Relaxed surfaces of Mn5FeGe3 (P63/mcm)

Miller indices refer to the conventional cell with roughly a = 7.2 Å, c = 5.0 Å. A slab's termination, or an adsorbate's site, needn't be the most stable one. Unless it was free, the lattice is the bulk crystal's, which may come from another functional.

A (10-10) slab (4 Fe, 12 Ge and 20 Mn atoms), relaxed in RPBE with the first 12 atoms held:
36
Lattice="5.1621 0 0 0 7.4658 0 0 0 25.0808" pbc="T T F"
Mn 1.291 2.57 11.263
Mn 3.872 4.896 11.263
Mn 0 0 11.51
Mn 2.581 0 11.51
Ge 3.872 2.427 11.657
Ge 1.291 5.039 11.657
Ge 1.291 1.306 13.424
Ge 3.872 6.16 13.424
Mn 0 3.733 13.571
Mn 2.581 3.733 13.571
Mn 3.872 1.163 13.817
Mn 1.291 6.303 13.817
Ge 3.872 2.207 6.94
Ge 1.291 5.259 6.94
Mn 1.291 2.722 7.159
Mn 3.872 4.743 7.159
Mn 0 0 7.405
Mn 2.581 0 7.405
Ge 1.291 1.168 9.276
Fe 0 3.733 9.268
Fe 2.581 3.733 9.268
Ge 3.872 6.298 9.276
Mn 3.872 1.424 9.453
Mn 1.291 6.042 9.453
Mn 1.291 2.309 15.628
Mn 3.872 5.157 15.628
Fe 0 0 15.813
Fe 2.581 0 15.813
Ge 3.872 2.565 15.805
Ge 1.291 4.901 15.805
Mn 0 3.733 17.676
Mn 2.581 3.733 17.676
Mn 3.872 1.01 17.922
Mn 1.291 6.455 17.922
Ge 1.291 1.526 18.141
Ge 3.872 5.939 18.141

A (10-10) slab (4 Fe, 12 Ge and 20 Mn atoms, net moment 0.3 μB), relaxed in RPBE with the first 18 atoms held:
36
Lattice="5.1621 0 0 0 7.4658 0 0 0 25.0808" pbc="T T F"
Ge 3.872 2.207 5.69
Ge 1.291 5.259 5.69
Mn 1.291 2.722 5.909
Mn 3.872 4.743 5.909
Mn 0 0 6.155
Mn 2.581 0 6.155
Ge 1.291 1.168 8.026
Fe 0 3.733 8.018
Fe 2.581 3.733 8.018
Ge 3.872 6.298 8.026
Mn 3.872 1.424 8.203
Mn 1.291 6.042 8.203
Mn 1.291 2.57 10.013
Mn 3.872 4.896 10.013
Mn 0 0 10.26
Mn 2.581 0 10.26
Ge 3.872 2.427 10.407
Ge 1.291 5.039 10.407
Ge 1.291 1.341 12.168
Ge 3.872 6.124 12.168
Mn 0 3.733 12.325
Mn 2.581 3.733 12.325
Mn 3.872 1.082 12.61
Mn 1.291 6.384 12.61
Mn 1.291 2.316 14.387
Mn 3.872 5.15 14.387
Fe 0 0 14.633
Fe 2.581 0 14.633
Ge 3.872 2.551 14.566
Ge 1.291 4.915 14.566
Mn 0 3.733 16.434
Mn 2.581 3.733 16.434
Mn 3.872 1.025 16.724
Mn 1.291 6.441 16.724
Ge 1.291 1.523 16.899
Ge 3.872 5.942 16.899

A (10-10) slab with H added as an adsorbate (8 Fe, 24 Ge, 1 H and 40 Mn atoms, net moment 0.3 μB), relaxed in RPBE with the first 36 atoms held:
73
Lattice="5.1621 7.4658 0 -5.1621 7.4658 0 0 0 25.0808" pbc="T T F"
Ge -1.291 2.207 5.69
Ge 1.291 5.259 5.69
Ge -1.291 9.672 5.69
Ge 1.291 12.725 5.69
Mn 1.291 2.722 5.909
Mn -1.291 4.743 5.909
Mn 1.291 10.188 5.909
Mn -1.291 12.209 5.909
Mn 0 0 6.155
Mn -2.581 7.466 6.155
Mn 0 7.466 6.155
Mn 2.581 7.466 6.155
Fe -2.581 3.733 8.018
Fe 0 3.733 8.018
Fe 2.581 3.733 8.018
Ge -1.291 6.298 8.026
Ge 3.872 6.298 8.026
Ge -3.872 8.634 8.026
Ge 1.291 8.634 8.026
Fe 0 11.199 8.018
Mn -3.872 6.042 8.203
Mn 1.291 6.042 8.203
Mn -1.291 8.89 8.203
Mn 3.872 8.89 8.203
Mn 1.291 2.57 10.013
Mn -1.291 4.896 10.013
Mn 1.291 10.036 10.013
Mn -1.291 12.362 10.013
Mn 0 0 10.26
Mn -2.581 7.466 10.26
Mn 0 7.466 10.26
Mn 2.581 7.466 10.26
Ge -1.291 2.427 10.407
Ge 1.291 5.039 10.407
Ge -1.291 9.893 10.407
Ge 1.291 12.505 10.407
Ge -1.291 6.128 12.169
Ge 3.872 6.111 12.168
Ge -3.87 8.807 12.164
Ge 1.289 8.807 12.164
Mn -2.582 3.736 12.318
Mn 0 3.736 12.318
Mn 2.579 3.732 12.327
Mn 0.002 11.198 12.327
Mn -3.877 6.385 12.619
Mn 1.296 6.385 12.619
Mn 3.872 8.526 12.597
Mn -1.291 8.555 12.612
Mn 1.279 2.318 14.38
Mn -1.291 5.168 14.392
Mn 1.302 9.784 14.38
Mn -1.291 12.617 14.396
Ge -1.291 2.581 14.492
Fe -0.004 0.008 14.645
Ge 1.279 4.905 14.568
Fe -2.583 7.472 14.631
Fe 0.002 7.472 14.631
Fe 2.585 7.474 14.645
Ge -1.291 10.017 14.575
Ge 1.302 12.371 14.568
Mn -0.015 3.7 16.42
Mn 2.574 3.745 16.443
Mn 0.007 11.211 16.443
Mn 2.596 11.166 16.42
Mn -3.862 6.403 16.72
Mn 1.281 6.403 16.72
Mn -1.291 8.463 16.732
Mn 3.872 8.581 16.723
Ge -3.841 8.954 16.839
Ge 1.26 8.954 16.839
Ge -1.291 5.912 16.897
Ge 3.872 5.992 16.879
H -1.291 2.881 17.41

A (10-10) slab (8 Fe, 24 Ge and 40 Mn atoms, net moment 0.6 μB), relaxed in RPBE with the first 36 atoms held:
72
Lattice="5.1621 7.4658 0 -5.1621 7.4658 0 0 0 25.0808" pbc="T T F"
Ge -1.291 2.207 5.69
Ge 1.291 5.259 5.69
Ge -1.291 9.672 5.69
Ge 1.291 12.725 5.69
Mn 1.291 2.722 5.909
Mn -1.291 4.743 5.909
Mn 1.291 10.188 5.909
Mn -1.291 12.209 5.909
Mn 0 0 6.155
Mn -2.581 7.466 6.155
Mn 0 7.466 6.155
Mn 2.581 7.466 6.155
Fe -2.581 3.733 8.018
Fe 0 3.733 8.018
Fe 2.581 3.733 8.018
Ge -1.291 6.298 8.026
Ge 3.872 6.298 8.026
Ge -3.872 8.634 8.026
Ge 1.291 8.634 8.026
Fe 0 11.199 8.018
Mn -3.872 6.042 8.203
Mn 1.291 6.042 8.203
Mn -1.291 8.89 8.203
Mn 3.872 8.89 8.203
Mn 1.291 2.57 10.013
Mn -1.291 4.896 10.013
Mn 1.291 10.036 10.013
Mn -1.291 12.362 10.013
Mn 0 0 10.26
Mn -2.581 7.466 10.26
Mn 0 7.466 10.26
Mn 2.581 7.466 10.26
Ge -1.291 2.427 10.407
Ge 1.291 5.039 10.407
Ge -1.291 9.893 10.407
Ge 1.291 12.505 10.407
Ge -1.291 6.126 12.167
Ge 3.872 6.124 12.167
Ge -3.872 8.807 12.168
Ge 1.291 8.807 12.168
Mn -2.581 3.733 12.323
Mn 0 3.733 12.323
Mn 2.581 3.733 12.323
Mn 0 11.199 12.323
Mn -3.874 6.384 12.609
Mn 1.293 6.384 12.609
Mn -1.291 8.55 12.607
Mn 3.872 8.546 12.609
Mn 1.291 2.317 14.385
Mn -1.291 5.151 14.382
Mn 1.29 9.783 14.385
Mn -1.291 12.618 14.386
Fe 0 0.002 14.632
Ge -1.291 2.553 14.559
Ge 1.29 4.915 14.562
Fe -2.581 7.467 14.629
Fe 0 7.467 14.629
Fe 2.581 7.468 14.632
Ge -1.291 10.02 14.562
Ge 1.291 12.38 14.562
Mn -2.581 3.734 16.429
Mn 0 3.734 16.429
Mn 2.581 3.735 16.432
Mn 0 11.201 16.432
Mn -3.869 6.44 16.722
Mn 1.288 6.44 16.722
Mn -1.291 8.494 16.72
Mn 3.872 8.499 16.72
Ge -1.291 5.944 16.895
Ge 3.872 5.95 16.892
Ge -3.871 8.988 16.894
Ge 1.29 8.988 16.894

A (10-10) slab with N added as an adsorbate (8 Fe, 24 Ge, 40 Mn and 1 N atoms, net moment 3.1 μB), relaxed in RPBE with the first 36 atoms held:
73
Lattice="5.1621 7.4658 0 -5.1621 7.4658 0 0 0 25.0808" pbc="T T F"
Ge -1.291 2.207 5.69
Ge 1.291 5.259 5.69
Ge -1.291 9.672 5.69
Ge 1.291 12.725 5.69
Mn 1.291 2.722 5.909
Mn -1.291 4.743 5.909
Mn 1.291 10.188 5.909
Mn -1.291 12.209 5.909
Mn 0 0 6.155
Mn -2.581 7.466 6.155
Mn 0 7.466 6.155
Mn 2.581 7.466 6.155
Fe -2.581 3.733 8.018
Fe 0 3.733 8.018
Fe 2.581 3.733 8.018
Ge -1.291 6.298 8.026
Ge 3.872 6.298 8.026
Ge -3.872 8.634 8.026
Ge 1.291 8.634 8.026
Fe 0 11.199 8.018
Mn -3.872 6.042 8.203
Mn 1.291 6.042 8.203
Mn -1.291 8.89 8.203
Mn 3.872 8.89 8.203
Mn 1.291 2.57 10.013
Mn -1.291 4.896 10.013
Mn 1.291 10.036 10.013
Mn -1.291 12.362 10.013
Mn 0 0 10.26
Mn -2.581 7.466 10.26
Mn 0 7.466 10.26
Mn 2.581 7.466 10.26
Ge -1.291 2.427 10.407
Ge 1.291 5.039 10.407
Ge -1.291 9.893 10.407
Ge 1.291 12.505 10.407
Ge -1.291 6.117 12.147
Ge 3.873 6.117 12.147
Ge -3.871 8.853 12.148
Ge 1.291 8.804 12.189
Mn -0.006 3.727 12.335
Mn -2.575 11.193 12.335
Mn 0.003 11.197 12.307
Mn 2.579 11.197 12.307
Mn 1.291 6.377 12.621
Mn -3.871 6.465 12.62
Mn -1.334 8.523 12.634
Mn 3.917 8.523 12.634
Mn 1.291 2.26 14.42
Mn -1.304 5.158 14.357
Mn 1.29 9.804 14.407
Mn -1.277 12.625 14.358
Ge -1.304 2.593 14.532
Ge 1.291 4.856 14.532
Ge -1.277 10.06 14.532
Ge 1.291 12.379 14.475
Fe -0.003 7.491 14.623
Fe 2.585 7.492 14.623
Fe -2.591 7.442 14.715
Fe 0.011 14.908 14.715
Mn -0.031 3.748 16.443
Mn -2.612 3.826 16.419
Mn -2.55 11.215 16.443
Mn 0.032 11.292 16.419
Ge -1.224 6.068 16.74
Ge 3.807 6.069 16.74
Mn 1.291 6.418 16.657
Mn -1.272 8.628 16.713
Mn 3.856 8.627 16.714
Ge 1.292 8.957 16.817
Mn -3.871 6.271 16.94
Ge -3.87 8.95 16.913
N 1.291 11.928 17.538

A (10-10) slab (4 Fe, 12 Ge and 20 Mn atoms, net moment 0.1 μB), relaxed in r2SCAN with the first 18 atoms held:
36
Lattice="5.2764 0 0 0 7.4151 0 0 0 25.2222" pbc="T T F"
Ge 1.319 1.478 5.818
Ge 3.957 5.937 5.818
Mn 3.957 1.058 5.932
Mn 1.319 6.357 5.932
Mn 0 3.708 6.203
Mn 2.638 3.708 6.203
Fe 0 0 8.041
Fe 2.638 0 8.041
Ge 3.957 2.514 8.098
Ge 1.319 4.902 8.098
Mn 1.319 2.312 8.268
Mn 3.957 5.103 8.268
Mn 3.957 1.101 10.094
Mn 1.319 6.314 10.094
Mn 0 3.708 10.262
Mn 2.638 3.708 10.262
Ge 1.319 1.314 10.471
Ge 3.957 6.102 10.471
Ge 3.957 2.368 12.225
Ge 1.319 5.047 12.225
Mn 0 0 12.454
Mn 2.638 0 12.454
Mn 1.319 2.661 12.669
Mn 3.957 4.754 12.669
Mn 3.957 1.405 14.448
Mn 1.319 6.01 14.448
Ge 1.319 1.193 14.626
Ge 3.957 6.222 14.626
Fe 0 3.708 14.738
Fe 2.638 3.708 14.738
Mn 0 0 16.523
Mn 2.638 0 16.523
Mn 1.319 2.632 16.825
Mn 3.957 4.783 16.825
Ge 3.957 2.234 16.904
Ge 1.319 5.181 16.904

A (10-10) slab with H added as an adsorbate (8 Fe, 24 Ge, 1 H and 40 Mn atoms, net moment 0.4 μB), relaxed in r2SCAN with the first 36 atoms held:
73
Lattice="5.2764 7.4151 0 -5.2764 7.4151 0 0 0 25.2222" pbc="T T F"
Ge -1.319 5.937 5.818
Ge 3.957 5.937 5.818
Ge -3.957 8.893 5.818
Ge 1.319 8.893 5.818
Mn -3.957 6.357 5.932
Mn 1.319 6.357 5.932
Mn -1.319 8.473 5.932
Mn 3.957 8.473 5.932
Mn -2.638 3.708 6.203
Mn 0 3.708 6.203
Mn 2.638 3.708 6.203
Mn 0 11.123 6.203
Fe 0 0 8.041
Fe -2.638 7.415 8.041
Fe 0 7.415 8.041
Fe 2.638 7.415 8.041
Ge -1.319 2.514 8.098
Ge 1.319 4.902 8.098
Ge -1.319 9.929 8.098
Ge 1.319 12.317 8.098
Mn 1.319 2.312 8.268
Mn -1.319 5.103 8.268
Mn 1.319 9.728 8.268
Mn -1.319 12.518 8.268
Mn -3.957 6.314 10.094
Mn 1.319 6.314 10.094
Mn -1.319 8.516 10.094
Mn 3.957 8.516 10.094
Mn -2.638 3.708 10.262
Mn 0 3.708 10.262
Mn 2.638 3.708 10.262
Mn 0 11.123 10.262
Ge -1.319 6.102 10.471
Ge 3.957 6.102 10.471
Ge -3.957 8.729 10.471
Ge 1.319 8.729 10.471
Ge -1.319 2.377 12.227
Ge 1.32 5.05 12.234
Ge -1.319 9.767 12.224
Ge 1.317 12.465 12.234
Mn 0.001 0.006 12.444
Mn 2.637 7.421 12.444
Mn -2.64 7.416 12.46
Mn 0.001 7.416 12.46
Mn 1.317 2.662 12.675
Mn -1.32 4.767 12.663
Mn 1.322 10.077 12.675
Mn -1.32 12.143 12.666
Mn 3.957 8.824 14.447
Mn -3.974 6.027 14.461
Mn 1.335 6.027 14.461
Mn -1.32 8.824 14.461
Ge -1.319 6.226 14.633
Ge 3.957 6.244 14.565
Ge -3.965 8.618 14.635
Ge 1.326 8.618 14.635
Fe -2.636 3.721 14.725
Fe -0.003 3.721 14.724
Fe 2.633 3.71 14.741
Fe 0.004 11.125 14.741
Mn -2.643 7.43 16.524
Mn 0.004 7.43 16.524
Mn 2.642 7.416 16.518
Mn 5.272 7.416 16.518
Mn 1.313 2.627 16.832
Mn -1.32 4.785 16.824
Mn 1.324 10.042 16.832
Mn -1.32 12.232 16.787
Ge -1.32 2.252 16.869
Ge 1.289 5.17 16.883
Ge -1.32 9.668 16.929
Ge 1.348 12.585 16.883
H 3.957 6.571 17.477

A (10-10) slab (8 Fe, 24 Ge and 40 Mn atoms, net moment 0.1 μB), relaxed in r2SCAN with the first 36 atoms held:
72
Lattice="5.2764 7.4151 0 -5.2764 7.4151 0 0 0 25.2222" pbc="T T F"
Ge -1.319 5.937 5.818
Ge 3.957 5.937 5.818
Ge -3.957 8.893 5.818
Ge 1.319 8.893 5.818
Mn -3.957 6.357 5.932
Mn 1.319 6.357 5.932
Mn -1.319 8.473 5.932
Mn 3.957 8.473 5.932
Mn -2.638 3.708 6.203
Mn 0 3.708 6.203
Mn 2.638 3.708 6.203
Mn 0 11.123 6.203
Fe 0 0 8.041
Fe -2.638 7.415 8.041
Fe 0 7.415 8.041
Fe 2.638 7.415 8.041
Ge -1.319 2.514 8.098
Ge 1.319 4.902 8.098
Ge -1.319 9.929 8.098
Ge 1.319 12.317 8.098
Mn 1.319 2.312 8.268
Mn -1.319 5.103 8.268
Mn 1.319 9.728 8.268
Mn -1.319 12.518 8.268
Mn -3.957 6.314 10.094
Mn 1.319 6.314 10.094
Mn -1.319 8.516 10.094
Mn 3.957 8.516 10.094
Mn -2.638 3.708 10.262
Mn 0 3.708 10.262
Mn 2.638 3.708 10.262
Mn 0 11.123 10.262
Ge -1.319 6.102 10.471
Ge 3.957 6.102 10.471
Ge -3.957 8.729 10.471
Ge 1.319 8.729 10.471
Ge -1.319 2.367 12.228
Ge 1.32 5.048 12.226
Ge -1.319 9.779 12.226
Ge 1.318 12.463 12.226
Mn -2.639 7.414 12.456
Mn 0 7.414 12.456
Mn 2.638 7.413 12.455
Mn 0 14.828 12.455
Mn 1.32 2.662 12.673
Mn -1.32 4.753 12.671
Mn 1.318 10.077 12.674
Mn -1.32 12.164 12.671
Mn 3.957 8.814 14.449
Mn -3.958 6.008 14.452
Mn 1.319 6.008 14.452
Mn -1.32 8.819 14.45
Ge -1.319 6.222 14.627
Ge 3.957 6.22 14.627
Ge -3.958 8.603 14.626
Ge 1.319 8.603 14.626
Fe -0.001 3.705 14.737
Fe 2.638 3.707 14.739
Fe -0.001 11.122 14.739
Fe 2.639 11.12 14.738
Mn -2.638 7.417 16.526
Mn -0.001 7.417 16.526
Mn 2.637 7.412 16.529
Mn 0 14.827 16.529
Mn 1.319 2.636 16.824
Mn -1.32 4.776 16.826
Mn 1.318 10.051 16.824
Mn -1.32 12.195 16.828
Ge -1.32 2.231 16.903
Ge 1.316 5.181 16.907
Ge -1.32 9.649 16.905
Ge 1.321 12.597 16.907

A (10-10) slab with N added as an adsorbate (8 Fe, 24 Ge, 40 Mn and 1 N atoms, net moment 0.7 μB), relaxed in r2SCAN with the first 36 atoms held:
73
Lattice="5.2764 7.4151 0 -5.2764 7.4151 0 0 0 25.2222" pbc="T T F"
Ge -1.319 5.937 5.818
Ge 3.957 5.937 5.818
Ge -3.957 8.893 5.818
Ge 1.319 8.893 5.818
Mn -3.957 6.357 5.932
Mn 1.319 6.357 5.932
Mn -1.319 8.473 5.932
Mn 3.957 8.473 5.932
Mn -2.638 3.708 6.203
Mn 0 3.708 6.203
Mn 2.638 3.708 6.203
Mn 0 11.123 6.203
Fe 0 0 8.041
Fe -2.638 7.415 8.041
Fe 0 7.415 8.041
Fe 2.638 7.415 8.041
Ge -1.319 2.514 8.098
Ge 1.319 4.902 8.098
Ge -1.319 9.929 8.098
Ge 1.319 12.317 8.098
Mn 1.319 2.312 8.268
Mn -1.319 5.103 8.268
Mn 1.319 9.728 8.268
Mn -1.319 12.518 8.268
Mn -3.957 6.314 10.094
Mn 1.319 6.314 10.094
Mn -1.319 8.516 10.094
Mn 3.957 8.516 10.094
Mn -2.638 3.708 10.262
Mn 0 3.708 10.262
Mn 2.638 3.708 10.262
Mn 0 11.123 10.262
Ge -1.319 6.102 10.471
Ge 3.957 6.102 10.471
Ge -3.957 8.729 10.471
Ge 1.319 8.729 10.471
Ge -1.319 2.367 12.218
Ge 1.319 5.084 12.203
Ge -1.32 9.782 12.218
Ge 1.319 12.452 12.263
Mn 0 -0.001 12.43
Mn -2.638 7.414 12.43
Mn -0.003 7.412 12.455
Mn 2.641 7.412 12.455
Mn 1.319 2.723 12.689
Mn -1.274 4.746 12.69
Mn 1.319 10.052 12.656
Mn -1.364 12.161 12.69
Mn -1.348 8.802 14.44
Mn 3.986 8.802 14.44
Mn 1.319 5.985 14.457
Mn -3.957 6.077 14.478
Ge -1.331 6.218 14.647
Ge 3.969 6.218 14.647
Ge -3.957 8.638 14.596
Ge 1.319 8.588 14.621
Fe 0.009 11.125 14.715
Fe 2.63 11.125 14.715
Fe -0.001 3.705 14.803
Fe -2.638 11.12 14.803
Mn 0.015 0.02 16.622
Mn -2.653 7.435 16.622
Mn -0.009 7.414 16.55
Mn 2.647 7.414 16.55
Ge -1.376 2.308 16.806
Ge -1.262 9.724 16.806
Mn 1.319 10.03 16.808
Ge 1.319 12.543 16.84
Mn -1.326 4.837 16.87
Mn -1.312 12.252 16.87
Mn 1.319 2.609 16.988
Ge 1.319 5.2 16.957
N -3.957 8.261 17.662

A (10-10) slab (4 Fe, 12 Ge and 20 Mn atoms), relaxed in r2SCAN with the first 12 atoms held:
36
Lattice="5.2764 0 0 0 7.4151 0 0 0 25.2222" pbc="T T F"
Mn 3.957 1.101 11.344
Mn 1.319 6.314 11.344
Mn 0 3.708 11.512
Mn 2.638 3.708 11.512
Ge 1.319 1.314 11.721
Ge 3.957 6.102 11.721
Ge 3.957 2.394 13.502
Ge 1.319 5.021 13.502
Mn 0 0 13.71
Mn 2.638 0 13.71
Mn 1.319 2.606 13.878
Mn 3.957 4.809 13.878
Ge 1.319 1.478 7.068
Ge 3.957 5.937 7.068
Mn 3.957 1.058 7.182
Mn 1.319 6.357 7.182
Mn 0 3.708 7.453
Mn 2.638 3.708 7.453
Fe 0 0 9.291
Fe 2.638 0 9.291
Ge 3.957 2.514 9.348
Ge 1.319 4.901 9.348
Mn 1.319 2.312 9.518
Mn 3.957 5.103 9.518
Mn 3.957 1.395 15.704
Mn 1.319 6.02 15.704
Ge 1.319 1.194 15.874
Fe 0 3.708 15.931
Fe 2.638 3.708 15.931
Ge 3.957 6.221 15.874
Mn 0 0 17.769
Mn 2.638 0 17.769
Mn 1.319 2.65 18.039
Mn 3.957 4.765 18.039
Ge 3.957 2.229 18.154
Ge 1.319 5.186 18.154

A (0001) slab (8 Fe, 24 Ge and 40 Mn atoms), relaxed in r2SCAN with the first 36 atoms held:
72
Lattice="7.4151 0 0 0 12.7233 0 0 0 23.5137" pbc="T T F"
Ge 2.647 0 9.778
Mn 5.174 0 9.778
Mn 1.101 1.914 9.778
Ge 6.102 2.29 9.778
Ge 2.394 4.071 9.778
Mn 4.809 4.448 9.778
Mn 1.466 6.362 9.778
Ge 6.354 6.362 9.778
Mn 4.809 8.275 9.778
Ge 2.394 8.652 9.778
Ge 6.102 10.433 9.778
Mn 1.101 10.81 9.778
Fe 0 0 11.097
Mn 3.708 2.082 11.097
Mn 0 4.28 11.097
Fe 3.708 6.362 11.097
Mn 0 8.444 11.097
Mn 3.708 10.641 11.097
Mn 2.241 0 12.416
Ge 4.768 0 12.416
Mn 6.314 1.914 12.416
Ge 1.314 2.29 12.416
Ge 5.021 4.071 12.416
Mn 2.606 4.448 12.416
Ge 1.061 6.362 12.416
Mn 5.949 6.362 12.416
Mn 2.606 8.275 12.416
Ge 5.021 8.652 12.416
Ge 1.314 10.433 12.416
Mn 6.314 10.81 12.416
Fe 0 0 13.736
Mn 3.708 2.082 13.736
Mn 0 4.28 13.736
Fe 3.708 6.362 13.736
Mn 0 8.444 13.736
Mn 3.708 10.641 13.736
Ge 4.833 0 7.106
Ge 1.125 6.362 7.106
Mn 2.336 0 7.231
Mn 6.322 1.98 7.162
Ge 1.347 2.234 7.171
Ge 5.055 4.128 7.171
Mn 2.614 4.382 7.162
Mn 6.044 6.362 7.231
Mn 2.614 8.342 7.162
Ge 5.055 8.596 7.171
Ge 1.347 10.489 7.171
Mn 6.322 10.743 7.162
Mn 3.774 2.099 8.339
Mn 0.066 4.263 8.339
Mn 0.066 8.46 8.339
Mn 3.774 10.624 8.339
Fe 0.004 0 8.387
Fe 3.712 6.362 8.387
Mn 5.005 0 14.98
Mn 1.281 2.076 14.98
Mn 4.988 4.285 14.98
Mn 1.297 6.362 14.98
Mn 4.988 8.438 14.98
Mn 1.281 10.647 14.98
Ge 6.234 2.106 15.383
Ge 2.526 4.256 15.383
Ge 2.526 8.468 15.383
Ge 6.234 10.617 15.383
Ge 2.547 0 15.718
Ge 6.254 6.362 15.718
Fe 0.064 0 16.053
Fe 3.772 6.362 16.053
Mn 3.782 2.158 16.348
Mn 0.074 4.203 16.348
Mn 0.074 8.52 16.348
Mn 3.782 10.565 16.348

A (11-20) slab (8 Fe, 24 Ge and 40 Mn atoms), relaxed in r2SCAN with the first 36 atoms held:
72
Lattice="5.2764 0 0 0 12.7233 0 0 0 30.6961" pbc="T T F"
Mn 1.319 0 12.028
Ge 3.957 4.071 12.181
Ge 3.957 8.652 12.181
Ge 3.957 0 12.433
Mn 1.319 4.448 12.393
Mn 1.319 8.275 12.393
Mn 0 2.082 13.494
Mn 2.638 2.082 13.494
Fe 0 6.362 13.494
Fe 2.638 6.362 13.494
Mn 0 10.641 13.494
Mn 2.638 10.641 13.494
Ge 1.319 0 14.555
Mn 3.957 4.448 14.595
Mn 3.957 8.275 14.595
Ge 1.319 4.071 14.808
Ge 1.319 8.652 14.808
Mn 3.957 0 14.961
Mn 1.319 6.362 15.735
Ge 3.957 2.29 15.888
Ge 3.957 10.433 15.888
Mn 1.319 1.914 16.101
Ge 3.957 6.362 16.141
Mn 1.319 10.81 16.101
Fe 0 0 17.202
Fe 2.638 0 17.202
Mn 0 4.28 17.202
Mn 2.638 4.28 17.202
Mn 0 8.444 17.202
Mn 2.638 8.444 17.202
Mn 3.957 1.914 18.303
Ge 1.319 6.362 18.263
Mn 3.957 10.81 18.303
Ge 1.319 2.29 18.515
Ge 1.319 10.433 18.515
Mn 3.957 6.362 18.668
Ge 1.319 0 7.289
Mn 3.957 0 7.551
Ge 3.957 2.418 8.403
Ge 3.957 10.305 8.403
Mn 1.319 2.115 8.51
Mn 1.319 10.608 8.51
Fe 0.015 0 9.741
Fe 2.623 0 9.741
Mn 2.646 4.201 9.872
Mn 5.269 4.201 9.872
Mn 2.646 8.522 9.872
Mn 5.269 8.522 9.872
Ge 1.319 6.362 10.527
Mn 3.957 1.887 10.877
Mn 3.957 10.837 10.877
Ge 1.319 2.223 11.06
Mn 3.957 6.362 11.129
Ge 1.319 10.5 11.06
Mn 1.319 0 19.567
Ge 3.957 4.139 19.637
Ge 3.957 8.585 19.637
Mn 1.319 4.475 19.819
Mn 1.319 8.248 19.819
Ge 3.957 0 20.169
Mn 0.008 2.16 20.824
Mn 2.63 2.16 20.824
Mn 0.008 10.563 20.824
Mn 2.63 10.563 20.824
Fe 2.654 6.362 20.955
Fe 5.261 6.362 20.955
Mn 3.957 4.246 22.186
Mn 3.957 8.477 22.186
Ge 1.319 3.944 22.293
Ge 1.319 8.78 22.293
Mn 1.319 6.362 23.146
Ge 3.957 6.362 23.408
